Relaxed surfaces of GaInO3 (C2/m)

Miller indices refer to the conventional cell with roughly a = 12.9 Å, b = 3.3 Å, c = 6.0 Å, beta = 102.5°. A slab's termination, or an adsorbate's site, needn't be the most stable one. Unless it was free, the lattice is the bulk crystal's, which may come from another functional.

A (100) slab with H added as an adsorbate (Ga8HIn8O24, net moment 0.2 μB), relaxed in r2SCAN with the first 26 atoms held:
41
Lattice="-6.4524 0 0 -3.2262 -6.0188 0 0 0 25.0408" pbc="T T F"
O -6.452 -5.532 5.972
O -3.226 -5.532 5.972
O -6.452 -2.78 6.003
O -3.226 -2.78 6.003
In -8.066 -4.16 6.265
In -4.839 -4.16 6.265
Ga -6.452 -1.14 6.86
Ga -3.226 -1.14 6.86
O -4.839 -1.121 7.828
O -1.613 -1.121 7.828
O -8.066 -4.184 8.39
O -4.839 -4.184 8.39
Ga -6.452 -4.122 9.326
Ga -3.226 -4.122 9.326
In -4.839 -1.162 9.998
In -1.613 -1.162 9.998
O -6.452 -2.508 10.161
O -3.226 -2.508 10.161
O -6.452 -5.714 10.277
O -3.226 -5.714 10.277
O -4.839 -0.962 12.264
O -1.613 -0.962 12.264
O -8.066 -4.168 12.38
O -4.839 -4.168 12.38
In -6.452 -5.514 12.543
In -3.226 -5.514 12.543
Ga -4.84 -2.554 13.212
Ga -1.614 -2.546 13.209
O -6.452 -2.495 14.191
O -3.228 -2.495 14.191
O -6.451 -5.581 14.728
O -3.229 -5.584 14.728
Ga -8.066 -5.442 15.608
Ga -4.839 -5.547 15.72
In -6.494 -2.572 16.311
In -3.187 -2.569 16.312
O -4.839 -3.877 16.567
O -1.614 -1.148 16.632
O -8.067 -3.956 16.665
O -4.838 -0.984 16.788
H -4.837 -0.685 17.713
